Relaxed point defects in GeSe (Pmmn)

Each is one defect in a periodic cell, named by the atoms that it adds and removes. Nearby atoms may have rearranged, and its site needn't be the most stable one. Unless it was free, the lattice is the bulk crystal's, which may come from another functional.

One Ge vacancy (Ge29Se30, charge -2), loosely relaxed in r2SCAN+rVV10:
59
Lattice="0 0 -10.168 0 -10.8056 0 -14.4919 0 0" pbc="T T T"
Se -11.424 -0.442 -10.161
Se -10.234 -8.051 -9.456
Ge -3.659 -8.102 -9.455
Ge -3.611 -0.897 -9.456
Ge -3.606 -4.513 -9.449
Se -10.838 -4.266 -9.353
Se -7.133 -6.236 -8.567
Se -7.063 -2.689 -8.599
Se -0.145 -9.952 -8.481
Se -7.117 -9.874 -8.519
Se -0.141 -6.385 -8.486
Se -0.115 -2.751 -8.49
Ge -1.635 -8.161 -7.993
Ge -5.705 -8.044 -8.001
Ge -1.577 -4.557 -7.995
Ge -5.645 -4.484 -8
Ge -1.588 -0.954 -7.978
Ge -5.656 -0.873 -8.022
Se -8.968 -0.911 -6.145
Se -8.842 -8.083 -5.927
Se -8.812 -4.458 -5.854
Se -12.905 -4.691 -5.831
Se -12.973 -0.919 -5.726
Ge -4.895 -0.881 -5.659
Ge -2.467 -8.15 -5.64
Ge -4.955 -8.095 -5.625
Ge -2.415 -4.561 -5.644
Ge -4.896 -4.498 -5.628
Ge -2.407 -0.934 -5.615
Se -12.946 -8.297 -5.497
Ge -12.132 -2.812 -4.609
Ge -9.637 -2.594 -4.634
Ge -11.7 -10.086 -4.457
Ge -9.523 -6.303 -4.54
Ge -9.061 -9.974 -4.385
Ge -11.997 -6.413 -4.442
Se -5.729 -2.668 -4.353
Se -5.801 -9.916 -4.343
Se -1.586 -9.923 -4.332
Se -1.583 -6.37 -4.347
Se -5.72 -6.28 -4.295
Se -1.583 -2.765 -4.341
Ge -13.078 -2.896 -2.309
Ge -8.687 -6.125 -2.203
Ge -8.957 -2.406 -2.212
Ge -12.699 -10.346 -2.005
Ge -12.678 -6.451 -2.039
Se -0.069 -1.088 -1.878
Se -7.391 -4.18 -1.776
Se -7.283 -7.951 -1.749
Se -14.369 -4.782 -1.675
Ge -9.369 -9.358 -1.551
Se -13.946 -8.366 -1.366
Se -7.774 -0.569 -1.31
Ge -11.074 -2.611 -0.894
Se -3.625 -9.9 -0.844
Se -3.617 -6.302 -0.843
Se -3.617 -2.706 -0.832
Ge -10.628 -6.196 -0.619

One Ge vacancy (Ge29Se30, charge -4), loosely relaxed in r2SCAN+rVV10:
59
Lattice="0 0 -10.168 0 -10.8056 0 -14.4919 0 0" pbc="T T T"
Se -11.455 -8.549 -10.117
Se -10.324 -0.926 -9.468
Ge -3.592 -8.086 -9.423
Ge -3.57 -4.463 -9.403
Ge -3.635 -0.917 -9.418
Se -10.898 -4.721 -9.342
Se -7.044 -6.302 -8.582
Se -7.112 -2.776 -8.638
Se -7.105 -9.942 -8.514
Se -0.061 -6.352 -8.547
Se -0.117 -2.721 -8.487
Se -0.192 -9.956 -8.42
Ge -5.64 -8.119 -8.006
Ge -1.576 -4.553 -7.952
Ge -5.588 -4.496 -7.99
Ge -5.684 -0.988 -8.005
Ge -1.581 -8.081 -7.942
Ge -1.666 -0.993 -7.916
Se -8.978 -8.11 -6.137
Se -8.861 -0.95 -5.952
Se -8.858 -4.552 -5.86
Se -12.925 -4.295 -5.823
Se -12.966 -8.065 -5.706
Ge -2.473 -4.189 -5.68
Ge -4.922 -1.077 -5.659
Ge -4.908 -8.154 -5.642
Ge -2.428 -7.912 -5.593
Ge -4.887 -4.626 -5.634
Ge -2.468 -0.745 -5.578
Se -12.903 -0.651 -5.486
Ge -9.647 -6.42 -4.627
Ge -12.139 -6.171 -4.594
Ge -9.552 -2.705 -4.538
Se -5.812 -9.994 -4.394
Ge -8.831 -9.876 -4.381
Ge -11.614 -9.675 -4.438
Ge -12.024 -2.566 -4.44
Se -1.625 -9.718 -4.263
Se -5.849 -6.434 -4.321
Se -1.636 -6.042 -4.345
Se -5.776 -2.84 -4.304
Se -1.587 -2.455 -4.203
Ge -13.111 -6.11 -2.301
Ge -9 -6.589 -2.197
Ge -8.745 -2.888 -2.192
Ge -12.724 -9.458 -2.004
Ge -12.741 -2.537 -2.047
Se -0.099 -7.911 -1.894
Se -7.435 -4.82 -1.754
Se -7.396 -1.021 -1.77
Se -14.409 -4.221 -1.686
Ge -9.491 -10.422 -1.533
Se -14.014 -0.623 -1.398
Se -7.84 -8.441 -1.304
Ge -11.118 -6.394 -0.874
Se -3.624 -9.895 -0.814
Se -3.597 -6.283 -0.809
Se -3.657 -2.68 -0.843
Ge -10.699 -2.795 -0.618

One Ge vacancy (Ge29Se30, charge -1, atomic moments summing to 0.7 μB), loosely relaxed in r2SCAN+rVV10:
59
Lattice="0 0 -10.168 0 -10.8056 0 -14.4919 0 0" pbc="T T T"
Se -10.313 -8.125 -9.592
Ge -3.611 -8.112 -9.461
Ge -3.566 -0.914 -9.456
Ge -3.58 -4.524 -9.445
Se -10.883 -4.255 -9.324
Se -7.092 -9.902 -8.563
Se -7.045 -2.678 -8.599
Se -0.102 -9.949 -8.497
Se -0.117 -6.374 -8.525
Se -7.128 -6.267 -8.516
Se -0.062 -2.752 -8.43
Ge -1.589 -8.159 -7.991
Ge -5.673 -8.081 -8.015
Ge -1.549 -4.557 -7.984
Ge -5.636 -4.493 -8.003
Ge -5.615 -0.879 -8.019
Ge -1.546 -0.949 -7.973
Se -12.934 -4.677 -5.863
Se -8.838 -8.129 -5.79
Se -8.812 -4.453 -5.844
Se -12.98 -0.935 -5.759
Se -8.843 -0.846 -5.84
Ge -4.852 -0.896 -5.652
Se -12.996 -8.237 -5.553
Ge -4.909 -8.116 -5.646
Ge -2.425 -8.14 -5.639
Ge -2.394 -4.578 -5.637
Ge -4.874 -4.498 -5.64
Ge -2.37 -0.935 -5.619
Ge -12.154 -2.83 -4.599
Ge -9.566 -6.272 -4.514
Ge -9.661 -2.65 -4.55
Ge -11.974 -10.052 -4.418
Ge -12.05 -6.372 -4.437
Ge -9.496 -9.893 -4.319
Se -5.71 -9.919 -4.334
Se -1.594 -9.924 -4.311
Se -1.593 -6.37 -4.303
Se -5.714 -6.297 -4.342
Se -1.559 -2.773 -4.344
Se -5.681 -2.682 -4.335
Ge -13.108 -2.893 -2.309
Ge -8.709 -6.125 -2.177
Ge -8.959 -2.492 -2.168
Ge -12.814 -10.281 -2.001
Ge -12.741 -6.405 -2.032
Se -0.111 -1.075 -1.898
Se -7.232 -7.931 -1.8
Ge -9.182 -9.438 -1.727
Se -14.429 -4.743 -1.655
Se -7.365 -4.22 -1.722
Se -7.679 -0.611 -1.527
Se -14.04 -8.313 -1.384
Ge -11.101 -2.61 -0.889
Se -3.564 -9.918 -0.844
Se -3.553 -6.31 -0.845
Se -3.567 -2.723 -0.833
Ge -10.674 -6.178 -0.62
Se -11.376 -0.338 -0.156

One Se vacancy (Ge30Se29, charge -2), relaxed in r2SCAN+rVV10:
59
Lattice="0 0 -10.168 0 -10.8056 0 -14.4919 0 0" pbc="T T T"
Se -11.033 -8.088 -9.393
Ge -3.638 -8.115 -9.441
Ge -3.65 -4.504 -9.432
Ge -3.649 -0.908 -9.448
Se -10.838 -0.849 -9.382
Se -10.935 -4.489 -9.324
Se -7.152 -9.888 -8.597
Se -7.142 -6.325 -8.583
Se -0.15 -9.915 -8.513
Se -0.156 -6.303 -8.527
Se -7.152 -2.72 -8.547
Se -0.169 -2.709 -8.512
Ge -5.696 -8.114 -7.997
Ge -1.601 -8.109 -7.986
Ge -5.707 -4.519 -7.99
Ge -1.62 -4.51 -7.973
Ge -5.718 -0.896 -8.022
Ge -1.621 -0.901 -7.98
Se -8.931 -8.121 -5.877
Se -8.848 -0.913 -5.904
Se -12.952 -8.092 -5.796
Se -8.821 -4.569 -5.784
Se -12.904 -4.518 -5.825
Se -12.941 -0.915 -5.841
Ge -4.916 -8.13 -5.629
Ge -2.422 -8.107 -5.629
Ge -4.956 -4.529 -5.602
Ge -2.458 -4.501 -5.615
Ge -4.949 -0.908 -5.641
Ge -2.455 -0.899 -5.63
Ge -12.061 -9.916 -4.562
Ge -9.572 -9.942 -4.459
Ge -12.036 -6.311 -4.511
Ge -12.067 -2.704 -4.55
Ge -9.582 -2.705 -4.538
Ge -9.538 -6.367 -4.355
Se -5.75 -9.906 -4.301
Se -1.576 -9.909 -4.343
Se -5.741 -6.352 -4.287
Se -1.591 -6.3 -4.33
Se -5.751 -2.711 -4.299
Se -1.604 -2.694 -4.326
Ge -12.838 -9.898 -2.201
Ge -8.534 -9.563 -2.169
Ge -12.854 -6.293 -2.163
Ge -12.86 -2.698 -2.182
Ge -8.786 -2.694 -2.18
Ge -8.512 -6.637 -2.001
Se -14.355 -8.107 -1.754
Se -7.28 -4.455 -1.8
Se -14.356 -4.488 -1.702
Se -14.335 -0.891 -1.703
Se -7.384 -0.888 -1.636
Ge -10.721 -9.85 -0.82
Se -3.635 -9.907 -0.837
Ge -10.754 -6.263 -0.776
Se -3.656 -6.306 -0.821
Se -3.637 -2.711 -0.83
Ge -10.824 -2.693 -0.711

One Se vacancy (Ge30Se29, charge -4), relaxed in r2SCAN+rVV10:
59
Lattice="0 0 -10.168 0 -10.8056 0 -14.4919 0 0" pbc="T T T"
Ge -3.654 -7.901 -9.56
Ge -3.646 -0.605 -9.622
Se -10.76 -4.627 -9.373
Ge -3.7 -4.06 -9.426
Se -11.03 -8.204 -9.329
Se -10.92 -0.991 -9.282
Se -7.092 -10.004 -8.563
Se -7.263 -6.43 -8.583
Se -0.181 -9.938 -8.463
Se -0.142 -6.319 -8.48
Se -7.369 -2.773 -8.409
Se -0.069 -2.748 -8.351
Ge -5.696 -8.151 -8.072
Ge -5.816 -4.546 -8.087
Ge -5.631 -1.105 -8.101
Ge -1.682 -0.977 -8.057
Ge -1.647 -8.108 -8.046
Ge -1.651 -4.49 -8.036
Se -8.924 -8.179 -5.858
Se -8.868 -0.95 -5.893
Se -12.861 -4.572 -5.765
Se -12.961 -0.965 -5.763
Se -12.96 -8.123 -5.727
Ge -4.949 -8.097 -5.682
Ge -2.462 -8.11 -5.681
Se -8.784 -4.614 -5.688
Ge -5.017 -4.468 -5.69
Ge -2.524 -4.498 -5.696
Ge -4.959 -0.869 -5.711
Ge -2.479 -0.894 -5.702
Ge -12.092 -9.954 -4.492
Ge -9.617 -9.991 -4.456
Ge -11.966 -6.364 -4.458
Ge -12.04 -2.75 -4.489
Ge -9.552 -2.723 -4.481
Se -1.613 -9.909 -4.381
Se -1.625 -6.29 -4.404
Se -1.631 -2.71 -4.41
Se -5.735 -9.868 -4.324
Ge -9.465 -6.454 -4.275
Se -5.714 -6.304 -4.314
Se -5.716 -2.648 -4.32
Ge -12.887 -9.962 -2.136
Ge -8.777 -9.586 -2.137
Ge -12.765 -6.364 -2.113
Ge -12.831 -2.754 -2.126
Ge -8.715 -2.619 -2.14
Ge -8.311 -6.756 -1.969
Se -14.328 -8.118 -1.689
Se -7.249 -4.366 -1.723
Se -14.363 -0.977 -1.683
Se -14.28 -4.568 -1.631
Se -7.394 -0.725 -1.611
Se -3.596 -9.547 -1.093
Se -3.554 -2.399 -1.031
Ge -10.611 -6.462 -0.773
Se -3.657 -5.965 -0.794
Ge -10.825 -10.006 -0.726
Ge -10.767 -2.764 -0.69

One Se vacancy (Ge30Se29, charge -1, atomic moments summing to 0.6 μB), relaxed in r2SCAN+rVV10:
59
Lattice="0 0 -10.168 0 -10.8056 0 -14.4919 0 0" pbc="T T T"
Ge -3.665 -0.907 -9.453
Se -11.024 -8.099 -9.35
Ge -3.641 -8.115 -9.448
Se -10.805 -4.514 -9.354
Ge -3.659 -4.506 -9.441
Se -10.794 -0.864 -9.366
Se -7.155 -9.887 -8.572
Se -7.153 -6.332 -8.582
Se -0.164 -9.921 -8.517
Se -0.162 -6.298 -8.521
Se -7.174 -2.717 -8.527
Se -0.18 -2.707 -8.5
Ge -5.69 -8.11 -8
Ge -1.606 -8.107 -7.989
Ge -5.719 -4.522 -8.002
Ge -1.633 -4.511 -7.975
Ge -5.726 -0.9 -8.014
Ge -1.636 -0.903 -7.983
Se -8.917 -8.109 -5.937
Se -12.949 -8.105 -5.813
Se -12.902 -4.508 -5.832
Se -8.785 -4.54 -5.789
Se -12.911 -0.915 -5.834
Se -8.807 -0.887 -5.845
Ge -4.904 -8.116 -5.636
Ge -2.414 -8.107 -5.628
Ge -4.957 -4.525 -5.61
Ge -2.459 -4.51 -5.615
Ge -4.951 -0.901 -5.629
Ge -2.454 -0.901 -5.625
Ge -12.072 -9.911 -4.548
Ge -9.581 -9.885 -4.494
Ge -9.567 -6.358 -4.451
Ge -12.057 -6.31 -4.534
Ge -12.053 -2.71 -4.54
Ge -9.566 -2.698 -4.517
Se -5.735 -9.891 -4.306
Se -1.584 -9.914 -4.338
Se -5.73 -6.346 -4.289
Se -1.587 -6.301 -4.329
Se -5.737 -2.708 -4.297
Se -1.602 -2.702 -4.336
Ge -12.846 -9.903 -2.185
Ge -8.656 -9.557 -2.168
Ge -12.841 -6.3 -2.176
Ge -12.835 -2.701 -2.17
Ge -8.752 -2.683 -2.171
Ge -8.638 -6.644 -2.115
Se -7.328 -4.553 -1.759
Se -14.332 -8.101 -1.701
Se -14.308 -4.497 -1.652
Se -14.316 -0.903 -1.68
Se -7.367 -0.806 -1.667
Ge -10.764 -9.86 -0.775
Se -3.653 -9.908 -0.841
Ge -10.763 -6.318 -0.759
Se -3.66 -6.307 -0.827
Se -3.662 -2.709 -0.833
Ge -10.785 -2.692 -0.718

One interstitial Ge atom (Ge31Se30, charge +2), loosely relaxed in r2SCAN+rVV10:
61
Lattice="0 0 -10.168 0 -10.8056 0 -14.4919 0 0" pbc="T T T"
Ge -3.568 -8.087 -9.531
Ge -3.57 -4.508 -9.523
Ge -3.563 -0.909 -9.526
Se -10.758 -8.092 -9.329
Se -10.906 -4.504 -9.34
Se -10.796 -0.919 -9.303
Se -0.12 -9.9 -8.731
Se -7.059 -9.912 -8.631
Se -7.085 -6.304 -8.581
Se -7.087 -2.703 -8.579
Se -0.075 -2.714 -8.471
Se -0.065 -6.285 -8.445
Ge -5.624 -8.104 -8.079
Ge -5.62 -4.502 -8.064
Ge -5.618 -0.909 -8.078
Ge -1.57 -8.058 -7.994
Ge -1.58 -4.498 -7.995
Ge -1.57 -0.939 -7.985
Ge -12.211 -9.893 -7.62
Se -8.889 -8.126 -5.923
Se -12.969 -4.494 -5.882
Se -8.819 -4.495 -5.927
Se -8.888 -0.869 -5.914
Se -13.132 -8.153 -5.663
Ge -4.905 -8.11 -5.699
Ge -4.893 -4.512 -5.678
Ge -4.899 -0.903 -5.697
Se -13.129 -0.845 -5.674
Ge -2.418 -8.113 -5.631
Ge -2.407 -4.5 -5.645
Ge -2.413 -0.892 -5.618
Ge -9.65 -9.896 -4.55
Ge -12.081 -6.255 -4.573
Ge -9.597 -6.291 -4.598
Ge -12.081 -2.737 -4.566
Ge -9.592 -2.699 -4.586
Se -5.717 -9.908 -4.394
Se -5.724 -6.319 -4.388
Se -1.568 -6.307 -4.358
Se -5.718 -2.697 -4.393
Ge -12.141 -9.904 -4.345
Se -1.627 -9.9 -4.294
Se -1.564 -2.698 -4.348
Ge -8.807 -9.912 -2.21
Ge -12.933 -6.296 -2.2
Ge -8.841 -6.298 -2.21
Ge -12.944 -2.7 -2.201
Ge -8.836 -2.7 -2.2
Ge -12.953 -9.904 -2.021
Se -7.384 -8.097 -1.688
Se -14.395 -4.504 -1.684
Se -7.379 -4.502 -1.703
Se -7.367 -0.904 -1.686
Se -14.407 -8.075 -1.64
Se -14.416 -0.916 -1.64
Se -3.535 -9.9 -0.897
Se -3.54 -6.296 -0.921
Se -3.524 -2.704 -0.907
Ge -10.896 -6.269 -0.758
Ge -10.902 -2.735 -0.751
Ge -10.826 -9.916 -0.711

One interstitial Ge atom (Ge31Se30, charge +4), loosely relaxed in r2SCAN+rVV10:
61
Lattice="0 0 -10.168 0 -10.8056 0 -14.4919 0 0" pbc="T T T"
Ge -3.271 -8.074 -9.681
Ge -3.279 -0.952 -9.665
Ge -3.61 -4.514 -9.462
Se -10.904 -8.103 -9.353
Se -10.905 -0.89 -9.358
Se -10.866 -4.497 -9.329
Se -7.082 -6.305 -8.655
Se -7.061 -2.712 -8.669
Se -14.462 -9.917 -8.58
Se -7.15 -9.911 -8.615
Ge -4.687 -9.907 -8.608
Se -14.462 -6.27 -8.528
Se -14.461 -2.756 -8.538
Ge -1.377 -8.089 -8.061
Ge -1.51 -4.511 -8.061
Ge -1.375 -0.936 -8.057
Ge -5.642 -4.514 -7.942
Ge -6.756 -1.038 -7.051
Ge -6.753 -7.981 -7.048
Se -9.052 -8.069 -6.06
Se -9.052 -0.929 -6.06
Se -12.854 -8.11 -5.91
Se -12.872 -4.508 -5.913
Se -8.748 -4.498 -5.894
Se -12.863 -0.9 -5.896
Ge -2.324 -8.096 -5.754
Ge -2.323 -0.932 -5.751
Ge -2.338 -4.512 -5.702
Ge -4.823 -4.51 -5.586
Ge -4.836 -8.12 -5.464
Ge -4.838 -0.88 -5.47
Ge -12.066 -9.902 -4.591
Ge -12.081 -6.297 -4.588
Ge -12.089 -2.715 -4.584
Ge -9.537 -9.899 -4.524
Ge -9.571 -6.228 -4.514
Ge -9.581 -2.77 -4.516
Se -1.595 -9.914 -4.43
Se -1.563 -6.33 -4.389
Se -1.569 -2.698 -4.381
Se -5.66 -6.268 -4.221
Se -5.656 -2.735 -4.232
Se -5.65 -9.9 -4.122
Ge -12.898 -9.907 -2.236
Ge -12.906 -6.283 -2.228
Ge -12.916 -2.708 -2.224
Ge -8.796 -9.893 -2.122
Ge -8.816 -6.299 -2.12
Ge -8.826 -2.685 -2.122
Se -14.363 -8.104 -1.779
Se -14.408 -4.501 -1.779
Se -14.381 -0.891 -1.781
Se -7.321 -8.098 -1.67
Se -7.346 -4.486 -1.633
Se -7.336 -0.89 -1.65
Se -3.417 -9.918 -1.05
Se -3.709 -6.264 -0.928
Se -3.729 -2.751 -0.916
Ge -10.911 -9.895 -0.733
Ge -10.909 -6.283 -0.715
Ge -10.916 -2.708 -0.716

One interstitial Ge atom (Ge31Se30, charge -2), loosely relaxed in r2SCAN+rVV10:
61
Lattice="0 0 -10.168 0 -10.8056 0 -14.4919 0 0" pbc="T T T"
Ge -3.547 -4.454 -9.565
Ge -3.611 -7.879 -9.502
Ge -3.392 -0.728 -9.503
Se -10.983 -7.95 -9.391
Se -10.528 -0.743 -9.157
Se -10.793 -4.389 -9.147
Se -14.116 -10.03 -8.668
Se -6.987 -2.663 -8.596
Se -7.083 -9.95 -8.54
Se -7.11 -6.279 -8.539
Se -0.03 -2.875 -8.471
Se -0.102 -6.501 -8.446
Ge -5.64 -8.104 -8.08
Ge -5.578 -4.509 -8.084
Ge -5.507 -0.858 -8.094
Ge -1.67 -8.316 -8.01
Ge -1.559 -4.686 -8.029
Ge -1.295 -0.89 -8.044
Ge -11.822 -9.818 -7.569
Se -8.941 -8.133 -5.869
Se -12.962 -4.559 -5.813
Se -8.859 -4.523 -5.802
Se -8.887 -0.941 -5.791
Ge -4.889 -8.122 -5.716
Ge -2.43 -7.993 -5.674
Ge -4.847 -4.517 -5.711
Ge -2.369 -4.503 -5.669
Se -12.989 -0.928 -5.702
Ge -4.787 -0.89 -5.732
Ge -2.291 -0.811 -5.725
Se -13.135 -8.142 -5.603
Ge -9.71 -9.923 -4.514
Ge -9.671 -6.328 -4.487
Ge -9.701 -2.751 -4.474
Se -5.745 -9.945 -4.45
Ge -12.158 -6.3 -4.423
Se -5.759 -6.306 -4.444
Ge -12.169 -2.804 -4.424
Se -5.659 -2.68 -4.437
Se -1.554 -2.655 -4.404
Ge -12.199 -9.944 -4.316
Se -1.654 -9.833 -4.319
Se -1.678 -6.244 -4.226
Ge -8.85 -9.903 -2.181
Ge -13.035 -6.391 -2.079
Ge -8.834 -6.332 -2.133
Ge -12.941 -2.926 -2.059
Ge -8.93 -2.813 -2.134
Ge -12.98 -10.026 -1.959
Se -7.326 -4.531 -1.751
Se -7.329 -8.152 -1.687
Se -0.075 -4.622 -1.656
Se -14.448 -1.055 -1.72
Se -7.458 -0.951 -1.711
Se -0.014 -8.233 -1.638
Se -3.771 -6.158 -1.025
Ge -10.933 -5.709 -0.968
Se -3.603 -9.741 -0.883
Se -3.5 -2.563 -0.877
Ge -10.837 -9.836 -0.633
Ge -10.915 -2.658 -0.601

One interstitial Ge atom (Ge31Se30, charge -4), loosely relaxed in r2SCAN+rVV10:
61
Lattice="0 0 -10.168 0 -10.8056 0 -14.4919 0 0" pbc="T T T"
Ge -3.582 -4.476 -9.612
Ge -3.617 -7.868 -9.544
Ge -3.442 -0.741 -9.529
Se -10.348 -0.324 -9.205
Se -10.724 -3.964 -9.106
Se -10.877 -7.589 -9.046
Se -14.164 -10.115 -8.767
Se -7.03 -2.691 -8.591
Se -7.102 -9.953 -8.513
Se -0.081 -6.556 -8.452
Se -7.136 -6.302 -8.533
Se -0.064 -2.942 -8.542
Ge -1.638 -8.393 -8.087
Ge -5.638 -8.112 -8.099
Ge -1.581 -4.754 -8.084
Ge -5.602 -4.532 -8.107
Ge -1.333 -0.96 -8.097
Ge -5.545 -0.887 -8.104
Ge -11.865 -9.86 -7.548
Se -8.995 -8.141 -5.853
Se -12.919 -4.589 -5.801
Se -8.868 -4.555 -5.777
Se -8.943 -0.944 -5.807
Ge -2.316 -0.854 -5.759
Ge -4.878 -8.143 -5.743
Ge -2.413 -8.03 -5.73
Ge -4.847 -4.557 -5.744
Ge -2.371 -4.541 -5.719
Se -12.957 -0.878 -5.724
Ge -4.816 -0.942 -5.743
Se -13.102 -8.171 -5.476
Se -5.763 -9.965 -4.489
Se -5.762 -6.338 -4.463
Ge -9.691 -2.758 -4.452
Se -5.687 -2.738 -4.453
Se -1.528 -2.693 -4.455
Ge -9.664 -9.937 -4.423
Se -1.653 -9.871 -4.366
Ge -9.682 -6.35 -4.437
Ge -12.171 -2.796 -4.416
Ge -12.152 -6.298 -4.326
Se -1.674 -6.28 -4.273
Ge -12.146 -9.976 -4.196
Ge -8.768 -10.009 -2.101
Ge -8.941 -6.447 -2.055
Ge -8.878 -2.767 -2.113
Ge -12.998 -6.468 -1.965
Ge -12.944 -2.999 -2.04
Ge -12.947 -10.146 -1.834
Se -7.252 -8.178 -1.811
Se -7.394 -4.612 -1.78
Se -0.037 -1.162 -1.822
Se -7.226 -1.043 -1.845
Se -0.035 -8.317 -1.74
Se -0.129 -4.713 -1.719
Se -3.86 -6.158 -1.085
Se -3.678 -9.75 -0.909
Se -3.572 -2.571 -0.909
Ge -10.802 -9.297 -0.68
Ge -10.905 -2.258 -0.651
Ge -10.951 -5.737 -0.603

One interstitial Ge atom (Ge31Se30, charge +1, atomic moments summing to 0.5 μB), loosely relaxed in r2SCAN+rVV10:
61
Lattice="0 0 -10.168 0 -10.8056 0 -14.4919 0 0" pbc="T T T"
Ge -3.579 -8.081 -9.524
Ge -3.566 -4.5 -9.518
Ge -3.564 -0.903 -9.513
Se -10.814 -8.14 -9.282
Se -10.908 -4.552 -9.342
Se -10.757 -0.96 -9.309
Se -0.149 -9.895 -8.757
Se -7.066 -9.909 -8.617
Se -7.087 -6.295 -8.59
Se -7.085 -2.7 -8.574
Se -0.066 -6.293 -8.451
Se -0.066 -2.71 -8.47
Ge -5.633 -8.097 -8.077
Ge -5.619 -4.499 -8.061
Ge -5.62 -0.902 -8.07
Ge -1.582 -8.056 -7.999
Ge -1.569 -4.498 -8.001
Ge -1.56 -0.933 -7.988
Ge -12.219 -9.92 -7.637
Se -8.906 -8.139 -5.926
Se -12.976 -4.507 -5.877
Se -8.811 -4.503 -5.922
Se -8.897 -0.893 -5.902
Se -13.092 -8.178 -5.714
Ge -4.9 -8.105 -5.702
Ge -4.885 -4.505 -5.679
Ge -2.399 -4.498 -5.653
Se -13.063 -0.872 -5.681
Ge -4.889 -0.895 -5.695
Ge -2.415 -8.11 -5.637
Ge -2.402 -0.883 -5.623
Ge -9.614 -6.293 -4.593
Ge -9.612 -2.727 -4.572
Ge -9.65 -9.908 -4.541
Ge -12.089 -6.254 -4.549
Ge -12.081 -2.795 -4.513
Ge -12.132 -9.91 -4.353
Se -5.722 -9.902 -4.397
Se -5.718 -6.312 -4.39
Se -1.555 -6.305 -4.367
Se -5.714 -2.69 -4.393
Se -1.622 -9.892 -4.294
Se -1.566 -2.696 -4.35
Ge -8.814 -9.873 -2.204
Ge -12.932 -6.243 -2.199
Ge -8.853 -6.247 -2.228
Ge -12.941 -2.716 -2.171
Ge -8.835 -2.692 -2.205
Ge -12.947 -9.876 -2.033
Se -7.387 -8.054 -1.692
Se -14.408 -8.045 -1.665
Se -14.443 -4.482 -1.665
Se -7.342 -4.474 -1.73
Se -14.411 -0.898 -1.657
Se -7.372 -0.877 -1.695
Se -3.542 -9.897 -0.889
Se -3.551 -6.289 -0.916
Se -3.535 -2.694 -0.901
Ge -10.896 -6.313 -0.78
Ge -10.832 -9.93 -0.699
Ge -10.893 -2.777 -0.748

One interstitial Ge atom (Ge31Se30, charge -3, atomic moments summing to 0.5 μB), relaxed in r2SCAN+rVV10:
61
Lattice="0 0 -10.168 0 -10.8056 0 -14.4919 0 0" pbc="T T T"
Ge -3.565 -4.471 -9.599
Ge -3.623 -7.876 -9.533
Ge -3.419 -0.749 -9.524
Se -10.814 -7.758 -9.196
Se -10.45 -0.533 -9.19
Se -10.749 -4.137 -9.123
Se -14.119 -10.083 -8.703
Se -7.012 -2.681 -8.6
Se -7.099 -9.957 -8.541
Se -7.122 -6.288 -8.544
Se -0.049 -2.908 -8.497
Se -0.102 -6.533 -8.448
Ge -1.671 -8.351 -8.051
Ge -5.647 -8.113 -8.105
Ge -1.572 -4.72 -8.065
Ge -5.588 -4.52 -8.104
Ge -5.531 -0.877 -8.113
Ge -1.314 -0.927 -8.074
Ge -11.875 -9.899 -7.512
Se -8.944 -8.127 -5.837
Se -12.941 -4.555 -5.793
Se -8.87 -4.537 -5.801
Se -8.936 -0.919 -5.804
Ge -4.807 -0.913 -5.754
Ge -2.313 -0.831 -5.753
Ge -4.894 -8.129 -5.741
Ge -2.435 -8.004 -5.709
Ge -4.849 -4.533 -5.736
Ge -2.374 -4.521 -5.705
Se -12.995 -0.88 -5.702
Se -13.118 -8.144 -5.526
Se -5.756 -9.955 -4.481
Ge -9.699 -9.914 -4.453
Ge -9.681 -6.327 -4.455
Se -5.762 -6.317 -4.462
Ge -9.689 -2.746 -4.474
Se -5.672 -2.703 -4.454
Se -1.667 -9.849 -4.354
Ge -12.153 -6.286 -4.36
Ge -12.16 -2.78 -4.416
Se -1.553 -2.671 -4.437
Se -1.687 -6.258 -4.258
Ge -12.176 -9.94 -4.227
Ge -8.797 -9.962 -2.146
Ge -8.879 -6.383 -2.095
Ge -12.961 -2.947 -2.056
Ge -8.896 -2.793 -2.135
Ge -12.986 -6.457 -2.003
Ge -12.984 -10.082 -1.886
Se -7.279 -8.17 -1.777
Se -7.342 -4.571 -1.782
Se -0.026 -1.116 -1.768
Se -7.331 -1.005 -1.769
Se -0.048 -8.275 -1.687
Se -0.075 -4.686 -1.671
Se -3.812 -6.163 -1.067
Se -3.642 -9.757 -0.898
Se -3.54 -2.576 -0.906
Ge -10.811 -9.556 -0.66
Ge -10.915 -5.832 -0.685
Ge -10.909 -2.446 -0.649
